Relaxed structures from a DFT study of Ir(cyclo[CCHCHCHCH]) adsorbed on Ir(211)

They can include metastable forms and reference structures, such as a clean host or a free molecule. Learned potentials proposed many of the starting structures, and made any amorphous part.

A slab (C5H4Ir73), relaxed in rev-vdW-DF2 with the first 36 atoms held:
82
Lattice="10.5678 0 0 -2.1136 10.3543 0 0 0 25" pbc="T T F"
Ir 9.511 0.863 6
Ir 7.397 2.589 6
Ir 5.284 4.314 6
Ir 3.17 6.04 6
Ir 1.057 7.766 6
Ir -1.057 9.492 6
Ir 3.523 0 6.788
Ir 1.409 1.726 6.788
Ir -0.705 3.451 6.788
Ir 7.75 5.177 6.788
Ir 5.636 6.903 6.788
Ir 3.523 8.629 6.788
Ir 5.988 0.863 7.575
Ir 3.875 2.589 7.575
Ir 1.761 4.314 7.575
Ir -0.352 6.04 7.575
Ir 8.102 7.766 7.575
Ir 5.988 9.492 7.575
Ir 0 0 8.363
Ir 8.454 1.726 8.363
Ir 6.341 3.451 8.363
Ir 4.227 5.177 8.363
Ir 2.114 6.903 8.363
Ir 0 8.629 8.363
Ir 2.466 0.863 9.151
Ir 0.352 2.589 9.151
Ir 8.806 4.314 9.151
Ir 6.693 6.04 9.151
Ir 4.579 7.766 9.151
Ir 2.466 9.492 9.151
Ir 7.045 0 9.938
Ir 4.932 1.726 9.938
Ir 2.818 3.451 9.938
Ir 0.705 5.177 9.938
Ir -1.409 6.903 9.938
Ir 7.045 8.629 9.938
Ir 9.497 0.844 10.725
Ir 7.376 2.573 10.721
Ir 5.27 4.298 10.73
Ir 3.16 6.016 10.721
Ir 1.041 7.748 10.725
Ir -1.071 9.474 10.711
Ir 1.39 1.708 11.454
Ir 9.842 3.437 11.452
Ir 7.731 5.159 11.457
Ir 5.622 6.881 11.457
Ir 3.513 8.605 11.452
Ir 1.396 10.332 11.455
Ir 8.099 7.763 12.239
Ir 5.973 0.895 12.293
Ir 3.87 2.583 12.299
Ir 1.796 4.306 12.292
Ir -0.349 6.043 12.262
Ir 5.99 9.495 12.262
Ir 10.524 0.043 13.123
Ir 8.431 1.74 13.134
Ir 2.132 6.883 13.134
Ir 0.051 8.595 13.122
Ir 6.34 3.461 13.16
Ir 4.236 5.178 13.159
Ir 2.423 0.811 13.789
Ir 0.272 2.632 13.754
Ir 8.781 4.323 13.784
Ir 6.702 6.052 13.788
Ir 4.593 7.742 13.784
Ir 2.525 9.421 13.754
Ir 0.617 5.142 14.507
Ir 4.915 10.261 14.507
Ir 4.855 1.579 14.597
Ir 2.69 3.348 14.596
Ir 9.139 6.905 14.554
Ir 7.052 8.609 14.554
Ir -1.065 9.48 15.266
C 2.338 0.705 15.919
C 3.793 0.621 16.302
C 1.965 2.114 16.3
H 0.942 2.391 16.561
H 2.155 10.029 16.564
C 4.273 1.91 16.725
C 3.131 2.842 16.724
H 5.162 2.077 17.333
H 3.117 3.747 17.331

A slab (C5H4Ir73), relaxed in rev-vdW-DF2 with the first 36 atoms held:
82
Lattice="10.5678 0 0 -2.1136 10.3543 0 0 0 25" pbc="T T F"
Ir 9.511 0.863 6
Ir 7.397 2.589 6
Ir 5.284 4.314 6
Ir 3.17 6.04 6
Ir 1.057 7.766 6
Ir -1.057 9.492 6
Ir 3.523 0 6.788
Ir 1.409 1.726 6.788
Ir -0.705 3.451 6.788
Ir 7.75 5.177 6.788
Ir 5.636 6.903 6.788
Ir 3.523 8.629 6.788
Ir 5.988 0.863 7.575
Ir 3.875 2.589 7.575
Ir 1.761 4.314 7.575
Ir -0.352 6.04 7.575
Ir 8.102 7.766 7.575
Ir 5.988 9.492 7.575
Ir 0 0 8.363
Ir 8.454 1.726 8.363
Ir 6.341 3.451 8.363
Ir 4.227 5.177 8.363
Ir 2.114 6.903 8.363
Ir 0 8.629 8.363
Ir 2.466 0.863 9.151
Ir 0.352 2.589 9.151
Ir 8.806 4.314 9.151
Ir 6.693 6.04 9.151
Ir 4.579 7.766 9.151
Ir 2.466 9.492 9.151
Ir 7.045 0 9.938
Ir 4.932 1.726 9.938
Ir 2.818 3.451 9.938
Ir 0.705 5.177 9.938
Ir -1.409 6.903 9.938
Ir 7.045 8.629 9.938
Ir 9.49 0.848 10.707
Ir 7.378 2.573 10.714
Ir 5.278 4.303 10.711
Ir 3.16 6.021 10.716
Ir 1.05 7.742 10.7
Ir -1.067 9.464 10.721
Ir 1.393 1.69 11.472
Ir 9.842 3.433 11.456
Ir 7.73 5.156 11.459
Ir 5.619 6.878 11.459
Ir 3.508 8.602 11.466
Ir 1.382 10.33 11.472
Ir 5.996 0.868 12.263
Ir 3.88 2.6 12.25
Ir 1.777 4.32 12.252
Ir -0.358 6.06 12.256
Ir 8.08 7.774 12.269
Ir 5.998 9.498 12.263
Ir 10.559 0.028 13.105
Ir 8.46 1.723 13.126
Ir 4.228 5.18 13.147
Ir 2.112 6.905 13.126
Ir 6.345 3.451 13.154
Ir 0.033 8.618 13.155
Ir 0.331 2.611 13.779
Ir 8.798 4.302 13.779
Ir 6.69 6.014 13.785
Ir 4.58 7.758 13.786
Ir 2.475 9.473 13.789
Ir 2.453 0.846 13.86
Ir 4.878 1.652 14.499
Ir 2.748 3.382 14.5
Ir 0.655 5.105 14.498
Ir 9.151 6.824 14.515
Ir 4.854 10.304 14.502
Ir 6.938 8.55 14.607
Ir -1.04 9.444 15.336
H 9.683 1.021 16.298
C 7.687 9.114 16.415
C 10.216 0.142 16.657
H 8.689 7.204 17.148
C 8.721 8.29 17.061
C 0.916 0.145 17.317
H 1.503 1.027 17.563
C -0.807 9.138 17.567
H 0.106 8.813 18.058

A slab (C5H4Ir73), relaxed in rev-vdW-DF2 with the first 36 atoms held:
82
Lattice="10.5678 0 0 -2.1136 10.3543 0 0 0 25" pbc="T T F"
Ir 9.511 0.863 6
Ir 7.397 2.589 6
Ir 5.284 4.314 6
Ir 3.17 6.04 6
Ir 1.057 7.766 6
Ir -1.057 9.492 6
Ir 3.523 0 6.788
Ir 1.409 1.726 6.788
Ir -0.705 3.451 6.788
Ir 7.75 5.177 6.788
Ir 5.636 6.903 6.788
Ir 3.523 8.629 6.788
Ir 5.988 0.863 7.575
Ir 3.875 2.589 7.575
Ir 1.761 4.314 7.575
Ir -0.352 6.04 7.575
Ir 8.102 7.766 7.575
Ir 5.988 9.492 7.575
Ir 0 0 8.363
Ir 8.454 1.726 8.363
Ir 6.341 3.451 8.363
Ir 4.227 5.177 8.363
Ir 2.114 6.903 8.363
Ir 0 8.629 8.363
Ir 2.466 0.863 9.151
Ir 0.352 2.589 9.151
Ir 8.806 4.314 9.151
Ir 6.693 6.04 9.151
Ir 4.579 7.766 9.151
Ir 2.466 9.492 9.151
Ir 7.045 0 9.938
Ir 4.932 1.726 9.938
Ir 2.818 3.451 9.938
Ir 0.705 5.177 9.938
Ir -1.409 6.903 9.938
Ir 7.045 8.629 9.938
Ir 9.497 0.846 10.719
Ir 7.383 2.575 10.713
Ir 5.273 4.288 10.709
Ir 3.16 6.021 10.711
Ir 1.036 7.755 10.713
Ir -1.073 9.473 10.706
Ir 1.391 1.703 11.466
Ir 9.842 3.433 11.457
Ir 7.735 5.153 11.458
Ir 5.623 6.876 11.46
Ir 3.499 8.615 11.464
Ir 1.387 10.325 11.488
Ir -0.353 6.034 12.247
Ir 5.981 0.874 12.264
Ir 3.869 2.603 12.284
Ir 1.771 4.308 12.261
Ir 8.127 7.764 12.269
Ir 5.999 9.508 12.255
Ir 2.149 6.906 13.046
Ir 6.337 3.456 13.149
Ir 4.229 5.179 13.097
Ir -2.102 10.343 13.137
Ir 8.461 1.726 13.151
Ir 0 8.65 13.234
Ir 2.445 0.891 13.802
Ir 0.338 2.558 13.767
Ir 8.766 4.304 13.77
Ir 6.682 6.032 13.783
Ir 4.612 7.768 13.775
Ir 2.459 9.457 13.879
Ir 4.859 1.664 14.513
Ir 0.612 5.098 14.532
Ir 9.111 6.862 14.527
Ir 6.999 8.567 14.505
Ir 4.883 10.287 14.504
Ir 2.809 3.466 14.621
Ir 1.078 7.555 15.347
C 2.223 4.892 15.993
H 3.823 6.521 15.998
C 2.802 6.248 16.27
C 0.903 4.935 16.644
H 0.377 4.069 17.048
C 0.734 6.296 17.224
C 2.002 6.973 17.209
H 2.318 7.811 17.83
H -0.1 6.562 17.873

A slab (C5H4Ir73), relaxed in rev-vdW-DF2 with the first 36 atoms held:
82
Lattice="10.5678 0 0 -2.1136 10.3543 0 0 0 25" pbc="T T F"
Ir 9.511 0.863 6
Ir 7.397 2.589 6
Ir 5.284 4.314 6
Ir 3.17 6.04 6
Ir 1.057 7.766 6
Ir -1.057 9.492 6
Ir 3.523 0 6.788
Ir 1.409 1.726 6.788
Ir -0.705 3.451 6.788
Ir 7.75 5.177 6.788
Ir 5.636 6.903 6.788
Ir 3.523 8.629 6.788
Ir 5.988 0.863 7.575
Ir 3.875 2.589 7.575
Ir 1.761 4.314 7.575
Ir -0.352 6.04 7.575
Ir 8.102 7.766 7.575
Ir 5.988 9.492 7.575
Ir 0 0 8.363
Ir 8.454 1.726 8.363
Ir 6.341 3.451 8.363
Ir 4.227 5.177 8.363
Ir 2.114 6.903 8.363
Ir 0 8.629 8.363
Ir 2.466 0.863 9.151
Ir 0.352 2.589 9.151
Ir 8.806 4.314 9.151
Ir 6.693 6.04 9.151
Ir 4.579 7.766 9.151
Ir 2.466 9.492 9.151
Ir 7.045 0 9.938
Ir 4.932 1.726 9.938
Ir 2.818 3.451 9.938
Ir 0.705 5.177 9.938
Ir -1.409 6.903 9.938
Ir 7.045 8.629 9.938
Ir 9.502 0.84 10.695
Ir 7.393 2.563 10.708
Ir 5.272 4.291 10.722
Ir 3.148 6.022 10.717
Ir 1.047 7.747 10.711
Ir -1.066 9.47 10.718
Ir 1.393 1.703 11.464
Ir 9.846 3.428 11.481
Ir 7.739 5.152 11.466
Ir 5.612 6.885 11.47
Ir 3.501 8.61 11.456
Ir 1.396 10.334 11.457
Ir 5.973 0.861 12.252
Ir 3.859 2.598 12.268
Ir 1.788 4.306 12.306
Ir -0.346 6.032 12.263
Ir 8.114 7.781 12.255
Ir 5.984 9.517 12.262
Ir 10.556 0.007 13.125
Ir 8.492 1.721 13.143
Ir 6.343 3.479 13.063
Ir 4.237 5.194 13.08
Ir 0.003 8.629 13.145
Ir 2.13 6.905 13.158
Ir 2.43 0.831 13.755
Ir 0.374 2.587 13.798
Ir 6.693 6.074 13.787
Ir 4.577 7.79 13.792
Ir 2.462 9.456 13.772
Ir 8.771 4.286 13.885
Ir 7.037 0.006 14.541
Ir 4.849 1.631 14.53
Ir 0.623 5.126 14.509
Ir 9.1 6.841 14.503
Ir 6.992 8.583 14.505
Ir 2.779 3.43 14.668
Ir 7.172 2.605 15.321
H 5.024 5.125 15.963
C 5.365 2.896 16.231
C 4.585 4.15 16.168
C 4.39 1.867 16.626
C 3.263 3.955 16.698
C 3.071 2.532 16.766
H 2.616 4.725 17.116
H 4.631 0.948 17.161
H 2.198 2.05 17.201

A slab (C5H4Ir73), relaxed in rev-vdW-DF2 with the first 36 atoms held:
82
Lattice="10.5678 0 0 -2.1136 10.3543 0 0 0 25" pbc="T T F"
Ir 9.511 0.863 6
Ir 7.397 2.589 6
Ir 5.284 4.314 6
Ir 3.17 6.04 6
Ir 1.057 7.766 6
Ir -1.057 9.492 6
Ir 3.523 0 6.788
Ir 1.409 1.726 6.788
Ir -0.705 3.451 6.788
Ir 7.75 5.177 6.788
Ir 5.636 6.903 6.788
Ir 3.523 8.629 6.788
Ir 5.988 0.863 7.575
Ir 3.875 2.589 7.575
Ir 1.761 4.314 7.575
Ir -0.352 6.04 7.575
Ir 8.102 7.766 7.575
Ir 5.988 9.492 7.575
Ir 0 0 8.363
Ir 8.454 1.726 8.363
Ir 6.341 3.451 8.363
Ir 4.227 5.177 8.363
Ir 2.114 6.903 8.363
Ir 0 8.629 8.363
Ir 2.466 0.863 9.151
Ir 0.352 2.589 9.151
Ir 8.806 4.314 9.151
Ir 6.693 6.04 9.151
Ir 4.579 7.766 9.151
Ir 2.466 9.492 9.151
Ir 7.045 0 9.938
Ir 4.932 1.726 9.938
Ir 2.818 3.451 9.938
Ir 0.705 5.177 9.938
Ir -1.409 6.903 9.938
Ir 7.045 8.629 9.938
Ir 9.506 0.844 10.724
Ir 7.386 2.575 10.716
Ir 5.268 4.299 10.724
Ir 3.159 6.024 10.71
Ir 1.043 7.751 10.72
Ir -1.069 9.477 10.713
Ir 1.401 1.694 11.491
Ir 9.841 3.436 11.457
Ir 7.722 5.154 11.459
Ir 5.611 6.883 11.454
Ir 3.506 8.615 11.472
Ir 1.387 10.331 11.493
Ir -0.36 6.046 12.25
Ir 8.09 7.759 12.239
Ir 5.975 0.87 12.26
Ir 3.878 2.564 12.278
Ir 1.777 4.316 12.251
Ir 5.992 9.502 12.269
Ir 10.535 0.039 13.145
Ir 8.447 1.735 13.119
Ir 6.346 3.448 13.15
Ir 2.125 6.903 13.122
Ir 0.036 8.599 13.065
Ir 4.236 5.18 13.157
Ir 0.314 2.622 13.781
Ir 8.796 4.318 13.781
Ir 6.682 6.036 13.778
Ir 4.555 7.732 13.768
Ir 2.478 9.48 13.849
Ir 2.441 0.895 14.027
Ir 2.734 3.501 14.499
Ir 0.643 5.137 14.495
Ir 9.118 6.857 14.534
Ir 6.979 8.585 14.545
Ir 4.952 10.263 14.504
Ir 4.96 1.724 14.591
Ir -1.12 9.252 15.245
C 1.954 9.609 15.947
C 0.539 10.114 15.949
C 2.673 1.167 16.283
C 4.899 0.414 16.406
H 2.154 8.619 16.374
C 4.067 1.578 16.571
H 1.811 1.708 16.675
H 5.846 0.276 16.938
H 4.306 2.42 17.223
